Relaxed structures: C2/m Ni3Sn4(100) on I4/mmm Mn2Au(103)

2 cells of Ni3Sn4(100) on 2 of Mn2Au(103), with [01-1] along [010]; the film is strained by +2.1% and +0.4% in the plane and −0.9% along its normal. The learned potential PET-MAD placed the film on the substrate, for up to three pairs of terminations. DFT then relaxed up to 6 Å on each side of the interface, with the rest of the substrate held and the rest of the film rigid, and the same atoms of each slab alone.

The interface (12 Au, 24 Mn, 12 Ni and 16 Sn atoms), relaxed in r2SCAN+rVV10:
64
Lattice="-6.6124 0 0 -1.6531 -6.5161 0 0 0 36" pbc="T T F"
Mn -6.612 -4.784 6.599
Mn -3.306 -4.784 6.599
Mn -4.959 -2.634 6.573
Mn -1.653 -2.634 6.573
Au -6.612 -0.451 6.586
Au -3.306 -0.451 6.586
Mn -4.959 -5.15 8.717
Mn -1.653 -5.15 8.717
Au -6.612 -2.967 8.73
Au -3.306 -2.967 8.73
Mn -4.959 -0.784 8.743
Mn -1.653 -0.784 8.743
Au -6.612 -5.483 10.875
Au -3.306 -5.483 10.875
Mn -4.959 -3.3 10.888
Mn -1.653 -3.3 10.888
Mn -6.612 -1.15 10.862
Mn -3.306 -1.15 10.862
Mn -4.967 -5.831 13.032
Mn -1.652 -5.823 13.028
Mn -6.613 -3.66 12.979
Mn -3.308 -3.675 13.018
Au -4.966 -1.49 13.025
Au -1.657 -1.485 13.016
Au -5.017 -4.031 15.145
Au -1.601 -4.003 15.148
Mn -6.639 -6.214 15.185
Mn -3.299 -6.194 15.152
Mn -3.311 -1.856 15.154
Mn -6.641 -1.82 15.188
Mn -3.276 -4.382 17.16
Mn -4.94 -2.172 17.2
Au -3.316 -0.068 17.274
Mn -6.56 -4.382 17.409
Mn -1.764 -2.256 17.435
Au -6.606 -0.049 17.396
Ni -4.058 -3.318 19.107
Ni -1.738 -4.202 19.192
Sn -3.793 -5.838 19.622
Sn -6.377 -2.482 19.613
Sn -6.866 -5.664 20.605
Sn -2.709 -2.299 20.821
Ni -0.663 -0.717 21.313
Ni -4.829 -3.966 21.401
Ni -7.258 -3.296 22.045
Ni -3.123 -0.01 21.986
Sn -2.66 -4.933 22.549
Sn -5.191 -1.637 22.567
Sn -5.737 -4.718 23.723
Sn -1.605 -1.439 23.75
Ni -1.473 -3.934 24.537
Ni -3.953 -0.676 24.537
Sn -7.937 -6.406 25.394
Sn -3.805 -3.148 25.394
Sn -4.441 -6.258 26.572
Sn -6.921 -3 26.572
Ni -2.342 -4.614 26.991
Ni -4.822 -1.356 26.991
Ni -4.799 -3.94 27.728
Ni -0.666 -0.682 27.728
Sn -6.835 -5.548 28.491
Sn -2.702 -2.29 28.491
Sn -3.204 -5.285 29.414
Sn -5.684 -2.027 29.414

The slab of I4/mmm Mn2Au(103) alone (12 Au and 24 Mn atoms), relaxed in r2SCAN+rVV10:
36
Lattice="-6.6124 0 0 -1.6531 -6.5161 0 0 0 24" pbc="T T F"
Mn -4.959 -2.634 6.625
Mn -1.653 -2.634 6.625
Au -6.612 -0.451 6.639
Au -3.306 -0.451 6.639
Mn -6.612 -4.784 6.652
Mn -3.306 -4.784 6.652
Mn -4.959 -5.15 8.77
Mn -1.653 -5.15 8.77
Au -6.612 -2.967 8.783
Au -3.306 -2.967 8.783
Mn -4.959 -0.784 8.796
Mn -1.653 -0.784 8.796
Au -6.612 -5.483 10.928
Au -3.306 -5.483 10.928
Mn -4.959 -3.3 10.941
Mn -1.653 -3.3 10.941
Mn -6.612 -1.15 10.915
Mn -3.306 -1.15 10.915
Mn -4.96 -5.823 13.077
Mn -1.654 -5.823 13.077
Mn -6.613 -3.673 13.062
Mn -3.307 -3.673 13.062
Au -4.96 -1.488 13.064
Au -1.654 -1.488 13.064
Mn -6.614 -6.206 15.195
Mn -3.307 -6.206 15.195
Au -4.961 -4.012 15.227
Au -1.655 -4.012 15.227
Mn -6.614 -1.854 15.218
Mn -3.308 -1.854 15.218
Au -6.614 -0.019 17.298
Au -3.308 -0.019 17.298
Mn -6.614 -4.349 17.41
Mn -3.308 -4.349 17.41
Mn -4.961 -2.133 17.376
Mn -1.655 -2.133 17.376

The strained slab of C2/m Ni3Sn4(100) alone (12 Ni and 16 Sn atoms), relaxed in r2SCAN+rVV10:
28
Lattice="-6.6124 0 0 -1.6531 -6.5161 0 0 0 24" pbc="T T F"
Ni -4.223 -3.542 6.791
Sn -4.009 -6.053 6.996
Sn -6.471 -2.657 7.367
Ni -2.244 -4.549 7.984
Sn -6.717 -5.702 8.288
Sn -2.794 -2.165 8.306
Ni -0.662 -0.625 8.906
Ni -4.744 -4.025 9.122
Ni -7.239 -3.249 9.767
Ni -3.102 -0.048 9.784
Sn -5.187 -1.662 10.249
Sn -2.689 -4.97 10.371
Sn -5.767 -4.718 11.422
Sn -1.619 -1.482 11.414
Ni -1.493 -3.948 12.263
Ni -3.973 -0.69 12.263
Sn -7.957 -6.42 13.119
Sn -3.824 -3.162 13.119
Sn -4.461 -6.273 14.298
Sn -6.94 -3.014 14.298
Ni -2.362 -4.628 14.716
Ni -4.841 -1.37 14.716
Ni -4.819 -3.954 15.453
Ni -0.686 -0.696 15.453
Sn -6.855 -5.563 16.217
Sn -2.722 -2.304 16.217
Sn -3.224 -5.299 17.14
Sn -5.704 -2.041 17.14

The interface (12 Au, 24 Mn, 12 Ni and 16 Sn atoms), relaxed in r2SCAN+rVV10:
64
Lattice="-6.6124 0 0 -1.6531 -6.5161 0 0 0 36" pbc="T T F"
Mn -4.959 -2.634 6.526
Mn -1.653 -2.634 6.526
Au -6.612 -0.451 6.539
Au -3.306 -0.451 6.539
Mn -6.612 -4.784 6.552
Mn -3.306 -4.784 6.552
Mn -4.959 -5.15 8.671
Mn -1.653 -5.15 8.671
Au -6.612 -2.967 8.684
Au -3.306 -2.967 8.684
Mn -4.959 -0.784 8.697
Mn -1.653 -0.784 8.697
Au -6.612 -5.483 10.828
Au -3.306 -5.483 10.828
Mn -4.959 -3.3 10.841
Mn -1.653 -3.3 10.841
Mn -6.612 -1.15 10.815
Mn -3.306 -1.15 10.815
Mn -4.956 -5.831 12.981
Mn -1.665 -5.803 12.968
Mn -6.602 -3.676 12.971
Mn -3.319 -3.665 12.962
Au -4.981 -1.484 12.962
Au -1.635 -1.492 12.97
Mn -6.675 -6.187 15.041
Mn -3.264 -6.196 15.098
Au -1.654 -3.973 15.128
Mn -3.305 -1.846 15.077
Au -4.958 -4.059 15.154
Mn -6.615 -1.852 15.16
Au -3.392 -0.029 17.076
Mn -4.857 -2.188 17.16
Mn -6.649 -4.396 17.294
Mn -3.253 -4.307 17.277
Au -6.576 -0.054 17.272
Mn -1.766 -2.186 17.554
Sn -3.697 -6.096 19.319
Ni -1.68 -4.396 19.376
Sn -6.244 -2.695 19.36
Ni -4.135 -1.143 19.561
Ni -5.831 -5.037 20.508
Ni -1.713 -1.825 20.511
Sn -3.702 -3.419 20.807
Sn -6.176 -0.103 20.894
Sn -7.319 -3.604 22.138
Sn -3.188 -0.369 22.131
Ni -4.932 -4.368 22.89
Ni -0.803 -1.093 22.916
Sn -2.604 -5.141 23.74
Sn -5.08 -1.89 23.742
Sn -6.15 -5.329 24.904
Sn -2.017 -2.071 24.904
Ni -4.078 -3.687 25.417
Ni -6.557 -0.429 25.417
Ni -1.668 -4.4 26.161
Ni -4.147 -1.142 26.161
Sn -3.719 -6.009 26.7
Sn -6.199 -2.751 26.7
Sn -7.356 -6.269 27.914
Sn -3.223 -3.011 27.914
Ni -7.427 -3.747 28.557
Ni -3.294 -0.489 28.557
Sn -5.227 -4.646 29.441
Sn -1.094 -1.388 29.441

The strained slab of C2/m Ni3Sn4(100) alone (12 Ni and 16 Sn atoms), relaxed in r2SCAN+rVV10:
28
Lattice="-6.6124 0 0 -1.6531 -6.5161 0 0 0 24" pbc="T T F"
Sn -3.816 -6.001 6.914
Sn -6.296 -2.743 6.914
Ni -1.652 -4.303 7.609
Ni -4.131 -1.045 7.609
Ni -5.842 -4.996 8.243
Ni -1.71 -1.738 8.243
Sn -3.789 -3.369 8.512
Sn -6.269 -0.111 8.512
Sn -7.288 -3.519 9.88
Sn -3.155 -0.261 9.88
Ni -4.929 -4.29 10.634
Ni -0.797 -1.031 10.634
Sn -2.581 -5.066 11.462
Sn -5.061 -1.808 11.462
Sn -6.138 -5.261 12.634
Sn -2.005 -2.003 12.634
Ni -4.066 -3.619 13.147
Ni -6.545 -0.361 13.147
Ni -1.656 -4.331 13.892
Ni -4.135 -1.073 13.892
Sn -3.707 -5.94 14.43
Sn -6.187 -2.682 14.43
Sn -7.344 -6.201 15.644
Sn -3.212 -2.943 15.644
Ni -7.415 -3.678 16.287
Ni -3.282 -0.42 16.287
Sn -5.215 -4.578 17.172
Sn -1.082 -1.32 17.172

The interface (12 Au, 24 Mn, 12 Ni and 16 Sn atoms), relaxed in r2SCAN+rVV10:
64
Lattice="-6.6124 0 0 -1.6531 -6.5161 0 0 0 36" pbc="T T F"
Mn -6.612 -4.784 6.531
Mn -3.306 -4.784 6.531
Mn -4.959 -2.634 6.505
Mn -1.653 -2.634 6.505
Au -6.612 -0.451 6.518
Au -3.306 -0.451 6.518
Mn -4.959 -5.15 8.65
Mn -1.653 -5.15 8.65
Au -6.612 -2.967 8.663
Au -3.306 -2.967 8.663
Mn -4.959 -0.784 8.676
Mn -1.653 -0.784 8.676
Au -6.612 -5.483 10.807
Au -3.306 -5.483 10.807
Mn -4.959 -3.3 10.82
Mn -1.653 -3.3 10.82
Mn -6.612 -1.15 10.794
Mn -3.306 -1.15 10.794
Mn -4.96 -5.833 12.945
Mn -6.612 -3.687 12.931
Mn -3.292 -3.706 12.945
Au -1.675 -1.513 12.945
Mn -1.643 -5.869 12.967
Au -4.923 -1.515 12.952
Mn -6.601 -1.88 15.038
Mn -6.515 -6.257 15.103
Mn -3.382 -6.237 15.066
Au -1.627 -4.107 15.092
Au -4.958 -4.027 15.096
Mn -3.274 -1.915 15.148
Au -0.034 -0.06 17.06
Mn -6.556 -4.382 17.233
Mn -1.451 -2.304 17.175
Mn -3.315 -4.44 17.257
Mn -5.039 -2.233 17.336
Au -3.194 -0.185 17.367
Sn -6.957 -5.989 19.343
Sn -2.957 -2.588 19.342
Ni -7.122 -3.414 19.708
Ni -2.974 -0.164 20.06
Sn -4.824 -4.219 20.742
Sn -0.637 -1.01 20.767
Sn -1.696 -4.387 21.863
Sn -4.179 -1.17 22
Ni -3.73 -6.015 22.407
Ni -6.245 -2.786 22.39
Ni -3.838 -3.495 23.259
Ni -6.308 -0.234 23.264
Sn -5.895 -5.089 23.715
Sn -1.734 -1.864 23.722
Sn -2.833 -5.31 24.909
Sn -5.313 -2.052 24.909
Ni -7.096 -6.088 25.705
Ni -2.964 -2.83 25.705
Sn -7.236 -3.611 26.509
Sn -3.103 -0.353 26.509
Sn -4.075 -3.723 27.853
Sn -6.555 -0.465 27.853
Ni -6.169 -5.362 28.116
Ni -2.036 -2.104 28.116
Ni -3.748 -6.054 28.761
Ni -6.228 -2.796 28.761
Sn -1.585 -4.37 29.536
Sn -4.064 -1.113 29.536

The strained slab of C2/m Ni3Sn4(100) alone (12 Ni and 16 Sn atoms), relaxed in r2SCAN+rVV10:
28
Lattice="-6.6124 0 0 -1.6531 -6.5161 0 0 0 24" pbc="T T F"
Sn -6.77 -5.922 6.849
Sn -2.638 -2.663 6.848
Ni -7.046 -3.555 7.716
Ni -2.913 -0.297 7.716
Sn -4.599 -4.261 8.363
Sn -0.467 -1.003 8.363
Sn -1.642 -4.538 9.608
Sn -4.121 -1.28 9.608
Ni -3.683 -6.139 10.046
Ni -6.162 -2.881 10.046
Ni -3.765 -3.603 10.887
Ni -6.245 -0.345 10.887
Sn -5.802 -5.204 11.348
Sn -1.67 -1.946 11.348
Sn -2.764 -5.411 12.544
Sn -5.244 -2.153 12.544
Ni -7.027 -6.189 13.341
Ni -2.895 -2.931 13.341
Sn -7.167 -3.712 14.145
Sn -3.034 -0.454 14.145
Sn -4.006 -3.824 15.488
Sn -6.486 -0.566 15.488
Ni -6.1 -5.463 15.751
Ni -1.967 -2.205 15.751
Ni -3.679 -6.155 16.397
Ni -6.158 -2.897 16.397
Sn -1.516 -4.471 17.172
Sn -3.995 -1.213 17.172
